Relaxed surfaces of MgLiFe2Cs4N12C12 (R-3m)

Miller indices refer to the conventional cell with roughly a = 7.4 Å, c = 36.3 Å. A slab's termination, or an adsorbate's site, needn't be the most stable one. Unless it was free, the lattice is the bulk crystal's, which may come from another functional.

A (0001) slab (12 C, 4 Cs, 2 Fe, 1 Li, 1 Mg and 12 N atoms, net moment 1 μB), relaxed in r2SCAN with the first 13 atoms held:
32
Lattice="7.3739 0 0 3.687 6.4018 0 0 0 27.2378" pbc="T T F"
Fe 7.374 4.344 11.294
C 6.035 3.574 12.378
C 8.713 3.574 12.378
C 7.374 5.899 12.357
Cs 7.374 0.082 12.515
N 3.687 0.465 13.007
N 2.169 3.093 13.04
N 5.205 3.093 13.04
Mg 3.687 2.203 14.26
N 2.169 1.312 15.48
N 5.205 1.312 15.48
N 3.687 3.941 15.513
Cs 7.374 4.324 16.005
Li 7.374 0.075 8.852
N 7.374 1.895 9.483
N 5.265 5.56 9.465
N 9.483 5.56 9.465
Cs 3.687 2.222 10.067
C 7.374 2.83 10.185
C 6.069 5.094 10.173
C 8.679 5.094 10.173
C 1.359 0.823 16.155
C 6.015 0.823 16.155
C 3.687 4.869 16.213
Fe 7.374 0.064 17.246
C 7.374 1.687 18.228
C 5.019 5.789 18.423
C 9.729 5.789 18.423
N 7.374 2.681 18.834
N 5.786 5.472 19.239
N 8.961 5.472 19.239
Cs 3.687 2.083 19.333

A (10-14) slab (24 C, 8 Cs, 4 Fe, 2 Li, 2 Mg and 24 N atoms, net moment 2 μB), relaxed in r2SCAN:
64
Lattice="7.3739 0 0 0 14.8208 0 0 0 27.827" pbc="T T F"
N 3.687 10.794 8.119
N 3.687 4.452 8.212
Cs 3.687 7.524 9.036
Cs 0 11.277 9.025
C 3.687 11.116 9.244
C 3.687 4.098 9.321
Fe 3.687 11.341 11.146
C 2.342 12.675 11.132
C 5.032 12.675 11.132
C 2.31 2.474 11.19
C 5.063 2.474 11.19
Fe 3.687 3.807 11.211
N 1.539 9.151 11.211
N 5.835 9.151 11.211
C 2.352 9.994 11.195
C 5.022 9.994 11.195
N 1.486 13.473 11.172
N 5.888 13.473 11.172
N 1.49 1.652 11.255
N 5.884 1.652 11.255
C 2.342 5.171 11.29
C 5.031 5.171 11.29
N 1.569 6.039 11.365
N 5.805 6.039 11.365
Mg 0 0.151 11.472
Li 0 7.584 11.623
C 3.687 11.307 13.021
C 3.687 3.721 13.107
N 0 0.191 13.556
N 0 7.56 13.642
Cs 0 4.059 13.825
Cs 3.687 7.774 13.834
Cs 0 10.984 13.993
Cs 3.687 14.698 14.002
N 3.687 11.198 14.185
N 3.687 3.746 14.271
C 0 0.216 14.719
C 0 7.451 14.806
Li 3.687 11.174 16.204
Mg 3.687 3.787 16.355
N 2.118 12.719 16.462
N 5.256 12.719 16.462
C 1.344 13.587 16.537
C 6.029 13.587 16.537
Fe 0 0.13 16.616
C 1.376 1.463 16.637
C 5.997 1.463 16.637
N 2.197 2.285 16.572
N 5.177 2.285 16.572
C 1.335 8.764 16.632
C 6.039 8.764 16.632
N 2.148 9.607 16.616
N 5.226 9.607 16.616
N 2.201 5.285 16.655
N 5.173 5.285 16.655
C 1.345 6.083 16.695
C 6.029 6.083 16.695
Fe 0 7.416 16.681
C 0 14.66 18.506
C 0 7.642 18.583
Cs 3.687 7.481 18.802
Cs 0 11.234 18.791
N 0 14.306 19.615
N 0 7.964 19.708

A (10-11) slab (24 C, 8 Cs, 4 Fe, 2 Li, 2 Mg and 24 N atoms, net moment 2 μB), relaxed in r2SCAN with the first 35 atoms held:
64
Lattice="7.3739 0 0 -3.687 12.3204 0 0 0 31.4519" pbc="T T F"
C 0 3.024 12.468
Mg 0 11.229 12.572
C 3.687 7.115 12.676
N 2.169 0.263 13.242
N 5.205 0.263 13.242
Cs 0 6.54 13.383
C 1.339 0.997 13.602
C 6.035 0.997 13.602
N 3.687 6.59 13.718
Fe 0 2.196 14.177
N 0 10.291 14.498
C 1.332 3.428 14.73
C 6.042 3.428 14.73
Cs 3.687 9.871 14.959
N 2.142 4.198 15.061
N 5.232 4.198 15.061
C 0 9.815 15.562
Li 3.687 5.615 15.726
C 0 1.414 15.89
N 2.142 7.031 16.391
N 5.232 7.031 16.391
Cs 3.687 1.358 16.493
C -1.332 7.802 16.722
C 1.332 7.802 16.722
N 0 0.938 16.954
Fe 0 9.033 17.275
N 3.687 4.639 17.734
C -1.339 10.233 17.849
C 1.339 10.233 17.849
Cs 0 4.69 18.068
N -2.169 10.967 18.21
N 2.169 10.967 18.21
C 3.687 4.115 18.776
Mg 0 0 18.88
C 0 8.206 18.984
N 3.687 9.215 8.145
Cs 0 8.787 8.84
C 3.687 8.762 9.22
Li 0 4.867 10.02
N -1.564 6 10.061
N 1.564 6 10.061
C 2.373 6.769 10.404
C 5 6.769 10.404
Fe 3.687 7.989 10.969
N 0 3.569 11.435
C -2.331 9.223 11.462
C 2.331 9.223 11.462
N -1.478 9.985 11.702
N 1.478 9.985 11.702
Cs 3.687 3.667 12.19
Cs 3.687 7.5 19.65
N 1.464 1.209 19.776
N 5.91 1.209 19.776
C 2.305 1.971 20.029
C 5.069 1.971 20.029
N 0 7.691 20.03
Fe 3.687 3.212 20.484
C 2.369 4.466 21.026
C 5.004 4.466 21.026
N 1.618 5.263 21.419
N 5.756 5.263 21.419
C 3.687 2.47 22.255
Cs 0 3.006 22.953
N 3.687 2.093 23.357

A (11-20) slab (36 C, 12 Cs, 6 Fe, 3 Li, 3 Mg and 36 N atoms, net moment 3 μB), relaxed in r2SCAN with the first 38 atoms held:
96
Lattice="12.7799 0 0 4.2427 12.1402 0 0 0 28.1525" pbc="T T F"
N 11.912 1.216 11.917
N 9.419 4.763 11.948
N 7.623 7.349 11.935
N 3.018 4.782 12.523
N 14.001 7.368 12.511
N 11.508 10.915 12.542
N 5.527 1.247 12.575
C 11.435 1.876 12.75
C 7.151 8.049 12.739
C 5.598 10.232 12.719
C 9.889 4.067 12.757
N 8.158 1.211 14.09
Cs 2.144 1.736 14.092
C 9.117 1.873 14.092
Fe 10.662 2.957 14.09
C 12.192 4.076 14.079
Cs 6.398 4.75 14.087
N 13.123 4.779 14.071
Li 2.129 6.061 14.076
N 3.916 7.343 14.081
Cs 10.641 7.372 14.065
C 4.846 8.046 14.073
Fe 6.377 9.165 14.062
C 7.922 10.25 14.061
Cs 14.894 10.386 14.061
N 8.88 10.912 14.063
Mg 10.641 12.131 14.076
C 11.44 1.891 15.433
C 9.887 4.073 15.413
C 7.15 8.056 15.395
C 5.604 10.246 15.402
N 5.53 1.207 15.611
N 3.037 4.754 15.642
N 14.021 7.34 15.629
N 11.511 10.875 15.578
N 9.416 4.773 16.217
N 7.619 7.359 16.204
N 5.126 10.906 16.236
N 11.804 11.167 8.233
N 5.191 0.906 8.306
N 2.554 4.574 8.382
N 14.492 7.535 8.407
C 12.171 10.378 9.007
C 4.829 1.721 9.055
C 3.235 3.95 9.091
C 13.797 8.171 9.091
Cs 8.107 1.54 10.087
N 15.354 11.025 10.121
N 1.642 1.134 10.15
Cs 8.88 10.553 10.185
C 2.593 1.798 10.293
C 5.709 4.027 10.301
N 6.654 4.716 10.288
N 10.379 7.394 10.29
C 11.316 8.093 10.291
C 14.409 10.351 10.262
Fe 4.143 2.892 10.376
Cs 12.935 4.972 10.412
Cs 4.117 7.166 10.436
Fe 12.871 9.242 10.352
Mg 4.242 12.123 10.615
Li 8.524 6.053 10.774
C 4.987 1.861 11.745
C 3.434 4.036 11.73
C 13.584 8.112 11.716
C 12.036 10.29 11.712
N 5.142 10.811 11.815
N 11.896 1.311 16.338
C 5.003 1.832 16.441
C 3.454 4.01 16.437
C 13.604 8.086 16.422
C 12.051 10.261 16.408
Li 8.515 6.069 17.379
Mg 0.016 -0.001 17.537
Cs 12.921 4.956 17.717
Cs 4.103 7.15 17.74
Fe 4.167 2.88 17.8
Fe 12.896 9.23 17.776
C 2.63 1.771 17.891
C 5.722 4.029 17.861
N 6.659 4.728 17.863
N 10.384 7.407 17.864
C 11.329 8.095 17.851
C 14.445 10.324 17.859
N 1.685 1.097 18.032
Cs 8.158 1.569 17.967
N 15.397 10.988 18.002
Cs 8.931 10.583 18.065
C 4.867 1.744 19.145
C 3.242 3.952 19.061
C 13.804 8.172 19.061
C 12.21 10.401 19.097
N 2.547 4.587 19.746
N 14.485 7.548 19.77
N 11.847 11.216 19.847
N 5.234 0.956 19.92
